Relaxed structures: Fr3Cu3As2

In Fr3Cu3As2, one As atom in 8 was replaced by Ge, Sb or Te. All runs used one cell of 32 atoms, in which the atoms and the lattice relaxed.

Fr3Cu3As2 (R-3m), relaxed in r2SCAN+D3(BJ)-ATM:
{"group": "R-3m", "cell": {"a": 6.4, "c": 21.201}, "sites": [["As", "6c", 0, 0, 0.2332], ["Cu", "9d", 0, 0.5, 0.5], ["Fr", "3a", 0, 0, 0], ["Fr", "6c", 0, 0, 0.4092]]}

Fr3Cu3As2 (R-3m), relaxed in HSE06:
{"group": "R-3m", "cell": {"a": 6.53, "c": 21.285}, "sites": [["As", "6c", 0, 0, 0.2325], ["Cu", "9d", 0, 0.5, 0.5], ["Fr", "3a", 0, 0, 0], ["Fr", "6c", 0, 0, 0.4089]]}

Ge substituting for As in Fr3Cu3As2 (R-3m), 1 in 8, spin-polarized, relaxed in r2SCAN:
{"group": "R3m", "cell": {"a": 13.01, "c": 21.165}, "sites": [["As", "3a", 0, 0, 0.2474], ["As", "9b", 0.028, 0.514, 0.7647], ["As", "9b", 0.0324, 0.5162, 0.2264], ["Cu", "9b", 0.0725, 0.145, 0.1683], ["Cu", "9b", 0.1994, 0.0997, 0.8291], ["Cu", "18c", 0.093, 0.4083, 0.1642], ["Fr", "3a", 0, 0, 0.0063], ["Fr", "3a", 0, 0, 0.4278], ["Fr", "3a", 0, 0, 0.6165], ["Fr", "9b", 0.0114, 0.5057, 0.4031], ["Fr", "9b", 0.0147, 0.5073, 0.5849], ["Fr", "9b", 0.0233, 0.5117, 0.9962], ["Ge", "3a", 0, 0, 0.7988]]}

Ge substituting for As in Fr3Cu3As2 (R-3m), 1 in 8, spin-polarized, relaxed in PBEsol:
{"group": "R3m", "cell": {"a": 12.64, "c": 21.069}, "sites": [["As", "3a", 0, 0, 0.2478], ["As", "9b", 0.0249, 0.5124, 0.7618], ["As", "9b", 0.0305, 0.5153, 0.2309], ["Cu", "9b", 0.0738, 0.1475, 0.1677], ["Cu", "9b", 0.2037, 0.1018, 0.8267], ["Cu", "18c", 0.0925, 0.4088, 0.1652], ["Fr", "3a", 0, 0, 0.0066], ["Fr", "3a", 0, 0, 0.4273], ["Fr", "3a", 0, 0, 0.617], ["Fr", "9b", 0.0121, 0.5061, 0.4041], ["Fr", "9b", 0.0149, 0.5074, 0.5844], ["Fr", "9b", 0.0229, 0.5115, 0.9963], ["Ge", "3a", 0, 0, 0.7944]]}

Ge substituting for As in Fr3Cu3As2 (R-3m), 1 in 8, spin-polarized, relaxed in r2SCAN+D3(BJ)-ATM:
{"group": "R3m", "cell": {"a": 12.856, "c": 21.101}, "sites": [["As", "3a", 0, 0, 0.2472], ["As", "9b", 0.0261, 0.513, 0.7633], ["As", "9b", 0.0315, 0.5157, 0.2284], ["Cu", "9b", 0.0732, 0.1464, 0.1679], ["Cu", "9b", 0.2007, 0.1003, 0.8284], ["Cu", "18c", 0.0928, 0.4087, 0.1647], ["Fr", "3a", 0, 0, 0.005], ["Fr", "3a", 0, 0, 0.4272], ["Fr", "3a", 0, 0, 0.6171], ["Fr", "9b", 0.0112, 0.5056, 0.4032], ["Fr", "9b", 0.014, 0.507, 0.5849], ["Fr", "9b", 0.0226, 0.5113, 0.9967], ["Ge", "3a", 0, 0, 0.797]]}

Ge substituting for As in Fr3Cu3As2 (R-3m), 1 in 8, spin-polarized, relaxed in HSE06:
{"group": "R3m", "cell": {"a": 13.162, "c": 21.174}, "sites": [["As", "3a", 0, 0, 0.2433], ["As", "9b", 0.0203, 0.5102, 0.7646], ["As", "9b", 0.0274, 0.5137, 0.2292], ["Cu", "9b", 0.0764, 0.1528, 0.1684], ["Cu", "9b", 0.1969, 0.0984, 0.83], ["Cu", "18c", 0.0905, 0.4111, 0.1641], ["Fr", "3a", 0, 0, 0.004], ["Fr", "3a", 0, 0, 0.4236], ["Fr", "3a", 0, 0, 0.6117], ["Fr", "9b", 0.0072, 0.5036, 0.4039], ["Fr", "9b", 0.011, 0.5055, 0.5863], ["Fr", "9b", 0.0202, 0.5101, 0.9968], ["Ge", "3a", 0, 0, 0.795]]}

Sb substituting for As in Fr3Cu3As2 (R-3m), 1 in 8, relaxed in r2SCAN:
{"group": "R3m", "cell": {"a": 12.998, "c": 21.459}, "sites": [["As", "3a", 0, 0, 0.2246], ["As", "9b", 0.0037, 0.5019, 0.2395], ["As", "9b", 0.1725, 0.3449, 0.1054], ["Cu", "9b", 0.0867, 0.1733, 0.1655], ["Cu", "9b", 0.1895, 0.0947, 0.8322], ["Cu", "18c", 0.01, 0.2533, 0.5005], ["Fr", "3a", 0, 0, 0.4018], ["Fr", "3a", 0, 0, 0.5831], ["Fr", "3a", 0, 0, 0.9837], ["Fr", "9b", 0.17, 0.34, 0.9257], ["Fr", "9b", 0.1719, 0.3437, 0.3314], ["Fr", "9b", 0.1727, 0.3455, 0.7452], ["Sb", "3a", 0, 0, 0.7692]]}

Sb substituting for As in Fr3Cu3As2 (R-3m), 1 in 8, relaxed in PBEsol:
{"group": "R3m", "cell": {"a": 12.691, "c": 21.219}, "sites": [["As", "3a", 0, 0, 0.2266], ["As", "9b", 0.0019, 0.5009, 0.2439], ["As", "9b", 0.1741, 0.3483, 0.1041], ["Cu", "9b", 0.0877, 0.1753, 0.1661], ["Cu", "9b", 0.1933, 0.0966, 0.8311], ["Cu", "18c", 0.0148, 0.2552, 0.5], ["Fr", "3a", 0, 0, 0.4004], ["Fr", "3a", 0, 0, 0.5813], ["Fr", "3a", 0, 0, 0.9795], ["Fr", "9b", 0.1707, 0.3414, 0.9262], ["Fr", "9b", 0.1732, 0.3463, 0.3305], ["Fr", "9b", 0.1737, 0.3474, 0.7463], ["Sb", "3a", 0, 0, 0.7674]]}

Sb substituting for As in Fr3Cu3As2 (R-3m), 1 in 8, relaxed in r2SCAN+D3(BJ)-ATM:
{"group": "R3m", "cell": {"a": 12.857, "c": 21.354}, "sites": [["As", "3a", 0, 0, 0.2263], ["As", "9b", 0.0042, 0.5021, 0.2408], ["As", "9b", 0.1723, 0.3446, 0.104], ["Cu", "9b", 0.0865, 0.1731, 0.1657], ["Cu", "9b", 0.1908, 0.0954, 0.832], ["Cu", "18c", 0.0104, 0.2535, 0.5001], ["Fr", "3a", 0, 0, 0.4019], ["Fr", "3a", 0, 0, 0.5836], ["Fr", "3a", 0, 0, 0.9851], ["Fr", "9b", 0.1696, 0.3392, 0.9258], ["Fr", "9b", 0.1713, 0.3426, 0.3312], ["Fr", "9b", 0.1725, 0.345, 0.745], ["Sb", "3a", 0, 0, 0.7686]]}

Sb substituting for As in Fr3Cu3As2 (R-3m), 1 in 8, relaxed in HSE06:
{"group": "R3m", "cell": {"a": 13.132, "c": 21.458}, "sites": [["As", "3a", 0, 0, 0.2266], ["As", "9b", 0.0054, 0.5027, 0.2377], ["As", "9b", 0.1704, 0.3408, 0.1031], ["Cu", "9b", 0.0855, 0.171, 0.1653], ["Cu", "9b", 0.1841, 0.0921, 0.8339], ["Cu", "18c", 0.0041, 0.2505, 0.5011], ["Fr", "3a", 0, 0, 0.4032], ["Fr", "3a", 0, 0, 0.5845], ["Fr", "3a", 0, 0, 0.9876], ["Fr", "9b", 0.1692, 0.3385, 0.9253], ["Fr", "9b", 0.1712, 0.3424, 0.3325], ["Fr", "9b", 0.1719, 0.3439, 0.7437], ["Sb", "3a", 0, 0, 0.7674]]}

Te substituting for As in Fr3Cu3As2 (R-3m), 1 in 8, relaxed in r2SCAN:
{"group": "R3m", "cell": {"a": 12.96, "c": 21.546}, "sites": [["As", "3a", 0, 0, 0.2297], ["As", "9b", 0.0104, 0.5052, 0.2381], ["As", "9b", 0.1687, 0.3374, 0.1036], ["Cu", "9b", 0.0843, 0.1686, 0.1666], ["Cu", "9b", 0.1991, 0.0995, 0.8309], ["Cu", "18c", 0.0065, 0.2539, 0.4989], ["Fr", "3a", 0, 0, 0.408], ["Fr", "3a", 0, 0, 0.5896], ["Fr", "3a", 0, 0, 0.995], ["Fr", "9b", 0.0015, 0.5007, 0.9957], ["Fr", "9b", 0.1675, 0.335, 0.9247], ["Fr", "9b", 0.1715, 0.343, 0.7434], ["Te", "3a", 0, 0, 0.7758]]}

Te substituting for As in Fr3Cu3As2 (R-3m), 1 in 8, relaxed in PBEsol:
{"group": "R3m", "cell": {"a": 12.667, "c": 21.253}, "sites": [["As", "3a", 0, 0, 0.2326], ["As", "9b", 0.0107, 0.5053, 0.2411], ["As", "9b", 0.1688, 0.3376, 0.101], ["Cu", "9b", 0.0843, 0.1687, 0.1668], ["Cu", "9b", 0.2016, 0.1008, 0.8302], ["Cu", "18c", 0.0072, 0.254, 0.4988], ["Fr", "3a", 0, 0, 0.4081], ["Fr", "3a", 0, 0, 0.5898], ["Fr", "3a", 0, 0, 0.9952], ["Fr", "9b", 0.0006, 0.5003, 0.9955], ["Fr", "9b", 0.1671, 0.3341, 0.9241], ["Fr", "9b", 0.1711, 0.3422, 0.7439], ["Te", "3a", 0, 0, 0.7743]]}

Te substituting for As in Fr3Cu3As2 (R-3m), 1 in 8, relaxed in r2SCAN+D3(BJ)-ATM:
{"group": "R3m", "cell": {"a": 12.806, "c": 21.423}, "sites": [["As", "3a", 0, 0, 0.2313], ["As", "9b", 0.0104, 0.5052, 0.2393], ["As", "9b", 0.1686, 0.3371, 0.1022], ["Cu", "9b", 0.0841, 0.1683, 0.1666], ["Cu", "9b", 0.1996, 0.0998, 0.8307], ["Cu", "18c", 0.0064, 0.2536, 0.4989], ["Fr", "3a", 0, 0, 0.4077], ["Fr", "3a", 0, 0, 0.5899], ["Fr", "3a", 0, 0, 0.9954], ["Fr", "9b", 0.0014, 0.5007, 0.9959], ["Fr", "9b", 0.1673, 0.3345, 0.9247], ["Fr", "9b", 0.1713, 0.3425, 0.7432], ["Te", "3a", 0, 0, 0.7745]]}

Te substituting for As in Fr3Cu3As2 (R-3m), 1 in 8, relaxed in HSE06:
{"group": "R3m", "cell": {"a": 13.103, "c": 21.526}, "sites": [["As", "3a", 0, 0, 0.2311], ["As", "9b", 0.0095, 0.5048, 0.2359], ["As", "9b", 0.1672, 0.3343, 0.1016], ["Cu", "9b", 0.0834, 0.1668, 0.1661], ["Cu", "9b", 0.188, 0.094, 0.8344], ["Cu", "18c", 0.0011, 0.2505, 0.4996], ["Fr", "3a", 0, 0, 0.4074], ["Fr", "3a", 0, 0, 0.5882], ["Fr", "3a", 0, 0, 0.9968], ["Fr", "9b", 0.0017, 0.5008, 0.9968], ["Fr", "9b", 0.1682, 0.3364, 0.9252], ["Fr", "9b", 0.1715, 0.343, 0.7424], ["Te", "3a", 0, 0, 0.7713]]}
